Relaxed structures: P63/mmc Mg(10-11) on P42/mnm MgF2(100)

3 cells of Mg(10-11) on 4 of MgF2(100), with [01-1-1] along [01-2]; the film is strained by +2.6% and −2.7% in the plane and +0.0% along its normal. The learned potential PET-MAD placed the film on the substrate, for up to three pairs of terminations. DFT then relaxed up to 6 Å on each side of the interface, with the rest of the substrate held and the rest of the film rigid, and the same atoms of each slab alone.

The interface (F64Mg62), relaxed in r2SCAN+rVV10:
126
Lattice="6.0533 4.5863 0 -6.0533 4.5863 0 0 0 43.2" pbc="T T F"
F -0.001 1.638 6.685
F -3.028 6.224 6.685
F -0.001 6.224 6.685
F 3.026 6.224 6.685
Mg -1.514 2.237 7.667
Mg 1.513 2.237 7.667
Mg -1.514 6.823 7.667
Mg 1.513 6.823 7.667
F -3.027 3.308 8.514
F 0 3.308 8.514
F 3.026 3.308 8.514
F 0 7.894 8.514
F -4.541 5.539 9.127
F -1.514 5.539 9.127
F 1.513 5.539 9.127
F 4.539 5.539 9.127
Mg -0.001 0.003 10.005
Mg -3.028 4.589 10.005
Mg -0.001 4.589 10.005
Mg 3.026 4.589 10.005
F -4.54 3.659 10.893
F -1.514 3.659 10.893
F 1.513 3.659 10.893
F 4.54 3.659 10.893
F 0 1.375 11.414
F -3.027 5.961 11.414
F 0 5.961 11.414
F 3.027 5.961 11.414
Mg -1.513 2.293 12.315
Mg 1.513 2.293 12.315
Mg -1.513 6.879 12.315
Mg 1.513 6.879 12.315
F -3.027 3.198 13.219
F 0 3.198 13.219
F 3.027 3.198 13.219
F 0 7.784 13.219
F -4.54 5.491 13.703
F -1.513 5.491 13.703
F 1.513 5.491 13.703
F 4.54 5.491 13.703
Mg 0 0 14.608
Mg -3.027 4.586 14.608
Mg 0 4.586 14.608
Mg 3.027 4.586 14.608
F -4.54 3.681 15.512
F -1.513 3.681 15.512
F 1.513 3.681 15.512
F 4.54 3.682 15.512
F 0 1.388 15.996
F -3.027 5.975 15.996
F 0 5.975 15.996
F 3.027 5.975 15.996
Mg -1.513 2.293 16.901
Mg 1.513 2.293 16.901
Mg -1.513 6.879 16.901
Mg 1.513 6.879 16.901
F -3.027 3.198 17.806
F 0 3.198 17.806
F 3.027 3.198 17.806
F 0 7.784 17.806
F -4.54 5.491 18.289
F -1.513 5.491 18.289
F 1.513 5.491 18.289
F 4.54 5.491 18.289
Mg 0 0 19.194
Mg -3.027 4.586 19.194
Mg 0 4.586 19.194
Mg 3.027 4.586 19.194
F -4.543 3.658 20.09
F -1.517 3.668 20.084
F 1.519 3.667 20.079
F 4.544 3.66 20.093
F 0 1.374 20.619
F 0.002 5.949 20.623
F -3.019 5.959 20.617
F 3.026 5.957 20.621
Mg -1.519 2.327 21.516
Mg 1.525 2.32 21.503
Mg -1.507 6.874 21.522
Mg 1.513 6.868 21.518
F 0.014 3.266 22.348
F -3.064 3.26 22.383
F 3.054 3.254 22.386
F 0.009 7.822 22.39
F -4.517 5.572 22.943
F 4.524 5.563 22.941
F -1.489 5.534 22.992
F 1.501 5.539 23.011
Mg 0.007 0.036 23.747
Mg 0.007 4.516 23.889
Mg -3.003 4.582 23.854
Mg 3.008 4.57 23.858
F -1.517 3.439 24.542
F 1.523 3.488 24.639
F 4.599 3.831 24.755
F -4.586 3.926 24.826
Mg -1.618 2.813 26.465
Mg 1.63 2.879 26.646
Mg 4.422 4.418 26.706
Mg -1.588 5.911 26.721
Mg -4.395 4.42 26.841
Mg 1.634 5.925 26.924
Mg -0.193 1.365 28.926
Mg -0.222 4.391 28.975
Mg -0.225 7.461 29.019
Mg -3.048 2.895 29.296
Mg 2.944 4.402 29.378
Mg -3.096 5.957 29.396
Mg 1.032 2.882 31.52
Mg -5.021 4.41 31.52
Mg 1.032 5.939 31.52
Mg -1.791 4.414 31.898
Mg 4.262 5.942 31.898
Mg -1.791 7.471 31.898
Mg -3.656 2.884 33.933
Mg 2.397 4.413 33.933
Mg -3.657 5.942 33.933
Mg -0.437 2.889 34.322
Mg 5.617 4.417 34.322
Mg -0.437 5.946 34.322
Mg 3.751 2.888 36.391
Mg -2.303 4.416 36.391
Mg 3.751 5.945 36.391
Mg 0.96 1.363 36.704
Mg 0.96 4.421 36.704
Mg 0.96 7.478 36.704

The strained slab of P63/mmc Mg(10-11) alone (Mg30), relaxed in r2SCAN+rVV10:
30
Lattice="6.0533 4.5863 0 -6.0533 4.5863 0 0 0 23.04" pbc="T T F"
Mg -1.52 2.998 6.356
Mg 4.534 4.526 6.356
Mg -1.52 6.055 6.356
Mg 1.758 2.998 6.649
Mg -4.295 4.526 6.649
Mg 1.758 6.055 6.649
Mg -0.135 1.468 8.773
Mg -0.135 4.526 8.773
Mg -0.135 7.584 8.773
Mg -2.973 2.997 9.174
Mg 3.08 4.526 9.174
Mg -2.973 6.055 9.174
Mg 1.176 2.996 11.332
Mg -4.877 4.525 11.332
Mg 1.176 6.053 11.332
Mg -1.647 1.47 11.71
Mg -1.647 4.528 11.71
Mg -1.647 7.585 11.71
Mg -3.512 2.998 13.745
Mg 2.541 4.527 13.745
Mg -3.512 6.056 13.745
Mg -0.293 3.003 14.134
Mg 5.761 4.532 14.134
Mg -0.293 6.061 14.134
Mg 3.895 3.002 16.203
Mg -2.158 4.531 16.203
Mg 3.895 6.059 16.203
Mg 1.104 1.478 16.515
Mg 1.104 4.535 16.515
Mg 1.104 7.593 16.515
